Relaxed surfaces of Sn4Cu3Pd12 (P63/m)

Miller indices refer to the conventional cell with roughly a = 12.2 Å, c = 4.5 Å. A slab's termination, or an adsorbate's site, needn't be the most stable one. Unless it was free, the lattice is the bulk crystal's, which may come from another functional.

A (0001) slab (12 Cu, 48 Pd and 16 Sn atoms), relaxed in r2SCAN:
76
Lattice="12.2595 0 0 -6.1297 10.617 0 0 0 21.0237" pbc="T T F"
Pd 1.638 0.27 7.117
Pd 11.206 1.283 7.117
Pd 3.875 2.052 7.13
Pd 8.545 2.33 7.13
Sn 1.217 3.019 7.075
Pd 5.969 6.236 7.13
Sn -4.124 8.053 7.075
Pd 5.545 9.063 7.117
Sn 2.907 10.162 7.075
Sn 6.13 3.539 7.194
Pd -1.422 4.077 7.207
Pd 1.026 5.747 7.163
Pd -1.666 6.855 7.163
Pd 3.31 7.347 7.207
Pd 0.64 8.632 7.163
Pd -1.888 9.81 7.207
Cu 6.375 0.678 7.292
Cu 3.53 4.757 7.292
Cu 8.485 5.182 7.292
Sn 3.231 0.482 9.369
Pd 8.006 0.804 9.412
Pd 0.585 1.53 9.369
Pd 5.516 1.96 9.414
Sn 10.227 2.557 9.369
Pd 2.823 3.281 9.412
Pd 7.804 3.797 9.414
Pd 0.201 4.352 9.383
Pd 5.069 4.86 9.414
Cu -2.302 5.445 9.382
Cu 2.565 5.901 9.382
Pd 7.56 6.532 9.412
Sn 0 7.078 9.359
Sn 4.931 7.578 9.369
Pd -2.461 8.267 9.383
Pd 2.261 8.615 9.383
Pd -5.098 9.345 9.369
Cu -0.263 9.888 9.382
Pd 4.512 10.359 9.369
Cu 6.393 0.729 11.641
Pd 3.869 2.002 11.64
Pd 8.591 2.35 11.64
Pd -1.43 4.085 11.611
Cu 3.564 4.716 11.641
Cu 8.432 5.172 11.641
Pd 1.061 5.757 11.61
Pd 5.929 6.265 11.64
Pd -1.674 6.82 11.61
Pd 3.307 7.336 11.611
Pd 0.613 8.657 11.61
Pd -1.877 9.813 11.611
Pd 1.617 0.258 11.655
Pd 11.227 1.272 11.655
Sn 1.198 3.039 11.655
Sn 6.13 3.539 11.665
Sn -4.097 8.06 11.655
Pd 5.544 9.087 11.655
Sn 2.899 10.135 11.655
Cu -2.355 5.435 13.731
Cu 2.6 5.86 13.731
Cu -0.245 9.939 13.731
Pd 8.017 0.807 13.817
Pd 2.82 3.27 13.817
Pd 7.552 6.54 13.817
Sn 0 7.078 13.829
Sn 3.223 0.455 13.948
Pd 0.585 1.554 13.907
Pd 5.49 1.985 13.861
Sn 10.254 2.564 13.948
Pd 7.796 3.762 13.861
Pd 0.16 4.381 13.894
Pd 5.103 4.87 13.861
Sn 4.912 7.598 13.948
Pd -2.416 8.287 13.894
Pd 2.255 8.565 13.894
Pd -5.077 9.334 13.907
Pd 4.492 10.347 13.907

A (0001) slab with H added as an adsorbate (12 Cu, 1 H, 48 Pd and 16 Sn atoms), relaxed in r2SCAN with the first 38 atoms held:
77
Lattice="12.2595 0 0 -6.1297 10.617 0 0 0 21.0237" pbc="T T F"
Sn 1.217 3.019 5.825
Sn -4.124 8.053 5.825
Sn 2.907 10.162 5.825
Pd 1.638 0.27 5.867
Pd 11.206 1.283 5.867
Pd 3.875 2.052 5.88
Pd 8.545 2.33 5.88
Sn 6.13 3.539 5.944
Pd 1.026 5.747 5.913
Pd 5.969 6.236 5.88
Pd -1.666 6.855 5.913
Pd 0.64 8.632 5.913
Pd 5.545 9.063 5.867
Cu 6.375 0.678 6.042
Pd -1.422 4.077 5.957
Cu 3.53 4.757 6.042
Cu 8.485 5.182 6.042
Pd 3.31 7.347 5.957
Pd -1.888 9.81 5.957
Sn 3.231 0.482 8.119
Pd 0.585 1.53 8.119
Sn 10.227 2.557 8.119
Pd 0.201 4.352 8.133
Cu -2.302 5.445 8.132
Cu 2.565 5.901 8.132
Sn 0 7.078 8.109
Sn 4.931 7.578 8.119
Pd -2.461 8.267 8.133
Pd 2.261 8.615 8.133
Pd -5.098 9.345 8.119
Cu -0.263 9.888 8.132
Pd 4.512 10.359 8.119
Pd 8.006 0.804 8.162
Pd 5.516 1.96 8.164
Pd 2.823 3.281 8.162
Pd 7.804 3.797 8.164
Pd 5.069 4.86 8.164
Pd 7.56 6.532 8.162
Pd 1.619 0.252 10.408
Cu 6.386 0.734 10.399
Pd 11.22 1.271 10.4
Pd 3.865 1.997 10.395
Pd 8.589 2.345 10.388
Sn 1.195 3.033 10.405
Sn 6.136 3.538 10.407
Pd -1.434 4.085 10.355
Cu 3.558 4.708 10.384
Cu 8.429 5.169 10.393
Pd 1.064 5.75 10.362
Pd 5.938 6.276 10.387
Pd -1.67 6.815 10.358
Pd 3.308 7.326 10.364
Sn -4.093 8.053 10.404
Pd 0.609 8.648 10.358
Pd 5.538 9.095 10.401
Pd -1.875 9.812 10.363
Sn 2.892 10.127 10.404
Cu -2.355 5.428 12.482
Cu 2.591 5.84 12.484
Cu -0.253 9.927 12.48
Pd 7.999 0.802 12.562
Pd 0.576 1.531 12.65
Pd 2.802 3.225 12.635
Pd 7.805 3.75 12.612
Pd 0.159 4.359 12.639
Pd 5.101 4.877 12.598
Pd 7.546 6.524 12.569
Sn -0.005 7.06 12.581
Pd -2.427 8.262 12.645
Pd 2.245 8.559 12.644
Sn 3.211 0.404 12.7
Pd 5.467 1.97 12.664
Sn 10.248 2.556 12.691
Sn 4.906 7.606 12.694
Pd -5.094 9.314 12.656
Pd 4.476 10.347 12.658
H 4.477 3.386 13.349

A (0001) slab with H added as an adsorbate (12 Cu, 1 H, 48 Pd and 16 Sn atoms), relaxed in r2SCAN with the first 38 atoms held:
77
Lattice="12.2595 0 0 -6.1297 10.617 0 0 0 21.0237" pbc="T T F"
Sn 1.217 3.019 5.825
Sn -4.124 8.053 5.825
Sn 2.907 10.162 5.825
Pd 1.638 0.27 5.867
Pd 11.206 1.283 5.867
Pd 3.875 2.052 5.88
Pd 8.545 2.33 5.88
Sn 6.13 3.539 5.944
Pd 1.026 5.747 5.913
Pd 5.969 6.236 5.88
Pd -1.666 6.855 5.913
Pd 0.64 8.632 5.913
Pd 5.545 9.063 5.867
Cu 6.375 0.678 6.042
Pd -1.422 4.077 5.957
Cu 3.53 4.757 6.042
Cu 8.485 5.182 6.042
Pd 3.31 7.347 5.957
Pd -1.888 9.81 5.957
Sn 3.231 0.482 8.119
Pd 0.585 1.53 8.119
Sn 10.227 2.557 8.119
Pd 0.201 4.352 8.133
Cu -2.302 5.445 8.132
Cu 2.565 5.901 8.132
Sn 0 7.078 8.109
Sn 4.931 7.578 8.119
Pd -2.461 8.267 8.133
Pd 2.261 8.615 8.133
Pd -5.098 9.345 8.119
Cu -0.263 9.888 8.132
Pd 4.512 10.359 8.119
Pd 8.006 0.804 8.162
Pd 5.516 1.96 8.164
Pd 2.823 3.281 8.162
Pd 7.804 3.797 8.164
Pd 5.069 4.86 8.164
Pd 7.56 6.532 8.162
Pd 1.616 0.256 10.402
Cu 6.395 0.732 10.389
Pd 11.227 1.267 10.403
Pd 3.868 2.003 10.385
Pd 8.586 2.353 10.394
Sn 1.2 3.042 10.401
Sn 6.129 3.543 10.417
Pd -1.431 4.087 10.364
Cu 3.563 4.717 10.388
Cu 8.427 5.173 10.389
Pd 1.05 5.764 10.357
Pd 5.929 6.276 10.393
Pd -1.685 6.816 10.372
Pd 3.3 7.333 10.362
Sn -4.096 8.064 10.398
Pd 0.607 8.651 10.358
Pd 5.534 9.085 10.405
Pd -1.874 9.817 10.353
Sn 2.891 10.133 10.407
Cu -2.358 5.443 12.53
Cu 2.585 5.864 12.48
Cu -0.24 9.944 12.478
Pd 8.017 0.819 12.569
Pd 5.495 1.992 12.606
Pd 2.823 3.27 12.564
Pd 0.171 4.378 12.635
Pd 5.078 4.877 12.607
Pd 7.521 6.573 12.616
Sn -0.02 7.075 12.585
Pd -2.423 8.336 12.64
Pd 2.237 8.574 12.644
Pd -5.094 9.336 12.647
Sn 3.221 0.472 12.687
Pd 0.588 1.549 12.654
Sn 10.264 2.558 12.686
Pd 7.814 3.77 12.655
Sn 4.882 7.606 12.704
Pd 4.486 10.35 12.659
H 8.398 5.267 13.469

A (0001) slab with H added as an adsorbate (12 Cu, 1 H, 48 Pd and 16 Sn atoms), relaxed in r2SCAN with the first 38 atoms held:
77
Lattice="12.2595 0 0 -6.1297 10.617 0 0 0 21.0237" pbc="T T F"
Sn 1.217 3.019 5.825
Sn -4.124 8.053 5.825
Sn 2.907 10.162 5.825
Pd 1.638 0.27 5.867
Pd 11.206 1.283 5.867
Pd 3.875 2.052 5.88
Pd 8.545 2.33 5.88
Sn 6.13 3.539 5.944
Pd 1.026 5.747 5.913
Pd 5.969 6.236 5.88
Pd -1.666 6.855 5.913
Pd 0.64 8.632 5.913
Pd 5.545 9.063 5.867
Cu 6.375 0.678 6.042
Pd -1.422 4.077 5.957
Cu 3.53 4.757 6.042
Cu 8.485 5.182 6.042
Pd 3.31 7.347 5.957
Pd -1.888 9.81 5.957
Sn 3.231 0.482 8.119
Pd 0.585 1.53 8.119
Sn 10.227 2.557 8.119
Pd 0.201 4.352 8.133
Cu -2.302 5.445 8.132
Cu 2.565 5.901 8.132
Sn 0 7.078 8.109
Sn 4.931 7.578 8.119
Pd -2.461 8.267 8.133
Pd 2.261 8.615 8.133
Pd -5.098 9.345 8.119
Cu -0.263 9.888 8.132
Pd 4.512 10.359 8.119
Pd 8.006 0.804 8.162
Pd 5.516 1.96 8.164
Pd 2.823 3.281 8.162
Pd 7.804 3.797 8.164
Pd 5.069 4.86 8.164
Pd 7.56 6.532 8.162
Pd 1.613 0.265 10.413
Cu 6.398 0.726 10.388
Pd 11.235 1.277 10.411
Pd 3.869 2.01 10.394
Pd 8.587 2.354 10.389
Sn 1.203 3.036 10.41
Sn 6.125 3.543 10.413
Pd -1.429 4.096 10.363
Cu 3.555 4.709 10.395
Cu 8.427 5.173 10.391
Pd 1.047 5.76 10.362
Pd 5.925 6.274 10.389
Pd -1.679 6.823 10.363
Pd 3.299 7.325 10.362
Sn -4.1 8.06 10.405
Pd 0.609 8.652 10.357
Pd 5.536 9.091 10.404
Pd -1.876 9.815 10.359
Sn 2.896 10.132 10.4
Cu -2.35 5.439 12.484
Cu 2.597 5.857 12.484
Cu -0.242 9.936 12.481
Pd 8.022 0.805 12.565
Pd 5.503 1.981 12.602
Pd 2.83 3.25 12.631
Pd 7.796 3.765 12.612
Pd 5.107 4.861 12.6
Pd 7.55 6.541 12.567
Sn -0.011 7.078 12.583
Pd -2.424 8.295 12.646
Pd 2.25 8.565 12.64
Sn 3.229 0.45 12.69
Pd 0.587 1.571 12.725
Sn 10.242 2.561 12.679
Pd 0.172 4.364 12.675
Sn 4.901 7.594 12.694
Pd -5.089 9.337 12.652
Pd 4.494 10.35 12.652
H 1.254 3.127 13.539

A (0001) slab with S added as an adsorbate (12 Cu, 48 Pd, 1 S and 16 Sn atoms), relaxed in r2SCAN with the first 38 atoms held:
77
Lattice="12.2595 0 0 -6.1297 10.617 0 0 0 21.0237" pbc="T T F"
Sn 1.217 3.019 5.825
Sn -4.124 8.053 5.825
Sn 2.907 10.162 5.825
Pd 1.638 0.27 5.867
Pd 11.206 1.283 5.867
Pd 3.875 2.052 5.88
Pd 8.545 2.33 5.88
Sn 6.13 3.539 5.944
Pd 1.026 5.747 5.913
Pd 5.969 6.236 5.88
Pd -1.666 6.855 5.913
Pd 0.64 8.632 5.913
Pd 5.545 9.063 5.867
Cu 6.375 0.678 6.042
Pd -1.422 4.077 5.957
Cu 3.53 4.757 6.042
Cu 8.485 5.182 6.042
Pd 3.31 7.347 5.957
Pd -1.888 9.81 5.957
Sn 3.231 0.482 8.119
Pd 0.585 1.53 8.119
Sn 10.227 2.557 8.119
Pd 0.201 4.352 8.133
Cu -2.302 5.445 8.132
Cu 2.565 5.901 8.132
Sn 0 7.078 8.109
Sn 4.931 7.578 8.119
Pd -2.461 8.267 8.133
Pd 2.261 8.615 8.133
Pd -5.098 9.345 8.119
Cu -0.263 9.888 8.132
Pd 4.512 10.359 8.119
Pd 8.006 0.804 8.162
Pd 5.516 1.96 8.164
Pd 2.823 3.281 8.162
Pd 7.804 3.797 8.164
Pd 5.069 4.86 8.164
Pd 7.56 6.532 8.162
Pd 1.619 0.268 10.398
Cu 6.39 0.734 10.389
Pd 11.218 1.268 10.398
Pd 3.882 1.99 10.395
Pd 8.595 2.367 10.395
Sn 1.198 3.047 10.407
Sn 6.13 3.539 10.37
Pd -1.434 4.087 10.367
Cu 3.57 4.716 10.389
Cu 8.428 5.167 10.389
Pd 1.061 5.759 10.359
Pd 5.912 6.26 10.395
Pd -1.673 6.819 10.359
Pd 3.308 7.332 10.367
Sn -4.089 8.056 10.407
Pd 0.612 8.657 10.359
Pd 5.553 9.081 10.398
Pd -1.873 9.816 10.367
Sn 2.892 10.13 10.407
Cu -2.341 5.443 12.483
Cu 2.587 5.868 12.483
Cu -0.245 9.923 12.483
Pd 8.032 0.788 12.566
Pd 5.469 1.955 12.642
Pd 2.796 3.267 12.566
Pd 7.832 3.759 12.642
Pd 5.089 4.903 12.642
Pd 7.561 6.562 12.566
Sn 0 7.078 12.585
Sn 3.198 0.43 12.708
Pd 0.592 1.544 12.651
Sn 10.288 2.555 12.708
Pd 0.172 4.38 12.652
Sn 4.903 7.632 12.708
Pd -2.423 8.278 12.652
Pd 2.251 8.576 12.652
Pd -5.088 9.333 12.651
Pd 4.497 10.357 12.651
S 6.13 3.539 14.183

A (0001) slab with S added as an adsorbate (12 Cu, 48 Pd, 1 S and 16 Sn atoms), relaxed in r2SCAN with the first 38 atoms held:
77
Lattice="12.2595 0 0 -6.1297 10.617 0 0 0 21.0237" pbc="T T F"
Sn 1.217 3.019 5.825
Sn -4.124 8.053 5.825
Sn 2.907 10.162 5.825
Pd 1.638 0.27 5.867
Pd 11.206 1.283 5.867
Pd 3.875 2.052 5.88
Pd 8.545 2.33 5.88
Sn 6.13 3.539 5.944
Pd 1.026 5.747 5.913
Pd 5.969 6.236 5.88
Pd -1.666 6.855 5.913
Pd 0.64 8.632 5.913
Pd 5.545 9.063 5.867
Cu 6.375 0.678 6.042
Pd -1.422 4.077 5.957
Cu 3.53 4.757 6.042
Cu 8.485 5.182 6.042
Pd 3.31 7.347 5.957
Pd -1.888 9.81 5.957
Sn 3.231 0.482 8.119
Pd 0.585 1.53 8.119
Sn 10.227 2.557 8.119
Pd 0.201 4.352 8.133
Cu -2.302 5.445 8.132
Cu 2.565 5.901 8.132
Sn 0 7.078 8.109
Sn 4.931 7.578 8.119
Pd -2.461 8.267 8.133
Pd 2.261 8.615 8.133
Pd -5.098 9.345 8.119
Cu -0.263 9.888 8.132
Pd 4.512 10.359 8.119
Pd 8.006 0.804 8.162
Pd 5.516 1.96 8.164
Pd 2.823 3.281 8.162
Pd 7.804 3.797 8.164
Pd 5.069 4.86 8.164
Pd 7.56 6.532 8.162
Pd -1.67 6.825 10.344
Pd 1.608 0.245 10.398
Cu 6.391 0.707 10.409
Pd 11.221 1.274 10.403
Pd 3.866 1.982 10.381
Pd 8.583 2.339 10.396
Sn 1.197 3.035 10.4
Sn 6.126 3.525 10.412
Pd -1.439 4.094 10.351
Cu 3.57 4.707 10.391
Cu 8.425 5.177 10.387
Pd 1.064 5.756 10.354
Pd 5.919 6.255 10.386
Pd 3.289 7.334 10.39
Sn -4.108 8.051 10.398
Pd 0.621 8.666 10.378
Pd 5.531 9.084 10.402
Pd -1.868 9.794 10.392
Sn 2.9 10.139 10.414
Cu -2.365 5.438 12.479
Cu 2.59 5.826 12.48
Sn -0.027 7.035 12.549
Pd 8.047 0.914 12.627
Pd 5.478 2.016 12.61
Pd 2.824 3.249 12.561
Pd 7.796 3.801 12.595
Pd 0.173 4.356 12.644
Pd 5.094 4.87 12.616
Pd 7.522 6.536 12.573
Pd -2.46 8.233 12.638
Cu -0.349 9.918 12.598
Sn 3.208 0.441 12.679
Pd 0.58 1.541 12.651
Sn 10.262 2.594 12.688
Sn 4.925 7.584 12.692
Pd 2.282 8.504 12.698
Pd -5.09 9.33 12.651
Pd 4.486 10.341 12.664
S 1.204 9.989 14.172

A (0001) slab with S added as an adsorbate (12 Cu, 48 Pd, 1 S and 16 Sn atoms), relaxed in r2SCAN with the first 38 atoms held:
77
Lattice="12.2595 0 0 -6.1297 10.617 0 0 0 21.0237" pbc="T T F"
Sn 1.217 3.019 5.825
Sn -4.124 8.053 5.825
Sn 2.907 10.162 5.825
Pd 1.638 0.27 5.867
Pd 11.206 1.283 5.867
Pd 3.875 2.052 5.88
Pd 8.545 2.33 5.88
Sn 6.13 3.539 5.944
Pd 1.026 5.747 5.913
Pd 5.969 6.236 5.88
Pd -1.666 6.855 5.913
Pd 0.64 8.632 5.913
Pd 5.545 9.063 5.867
Cu 6.375 0.678 6.042
Pd -1.422 4.077 5.957
Cu 3.53 4.757 6.042
Cu 8.485 5.182 6.042
Pd 3.31 7.347 5.957
Pd -1.888 9.81 5.957
Sn 3.231 0.482 8.119
Pd 0.585 1.53 8.119
Sn 10.227 2.557 8.119
Pd 0.201 4.352 8.133
Cu -2.302 5.445 8.132
Cu 2.565 5.901 8.132
Sn 0 7.078 8.109
Sn 4.931 7.578 8.119
Pd -2.461 8.267 8.133
Pd 2.261 8.615 8.133
Pd -5.098 9.345 8.119
Cu -0.263 9.888 8.132
Pd 4.512 10.359 8.119
Pd 8.006 0.804 8.162
Pd 5.516 1.96 8.164
Pd 2.823 3.281 8.162
Pd 7.804 3.797 8.164
Pd 5.069 4.86 8.164
Pd 7.56 6.532 8.162
Pd 3.309 7.34 10.349
Pd 1.608 0.256 10.395
Cu 6.396 0.739 10.404
Pd 11.225 1.287 10.402
Pd 3.865 2.005 10.394
Pd 8.577 2.345 10.426
Sn 1.206 3.057 10.401
Sn 6.128 3.555 10.4
Pd -1.441 4.094 10.357
Cu 3.575 4.722 10.395
Cu 8.431 5.17 10.406
Pd 1.062 5.77 10.355
Pd 5.932 6.273 10.392
Pd -1.668 6.826 10.355
Sn -4.093 8.06 10.4
Pd 0.619 8.665 10.361
Pd 5.537 9.091 10.398
Pd -1.873 9.822 10.357
Sn 2.899 10.145 10.403
Cu -2.312 5.466 12.488
Cu 2.614 5.869 12.478
Cu -0.241 9.911 12.485
Pd 5.419 1.975 12.623
Pd 2.823 3.284 12.563
Pd 0.2 4.397 12.643
Pd 5.127 4.874 12.621
Pd 7.577 6.55 12.565
Sn 0.018 7.095 12.581
Pd -2.419 8.286 12.642
Pd 2.289 8.568 12.638
Pd -5.09 9.322 12.65
Sn 3.203 0.43 12.694
Pd 8.034 0.807 12.681
Pd 0.626 1.545 12.651
Sn 10.352 2.59 12.694
Pd 7.88 3.802 12.686
Sn 4.924 7.593 12.685
Pd 4.508 10.366 12.652
S 7.05 2.253 14.202
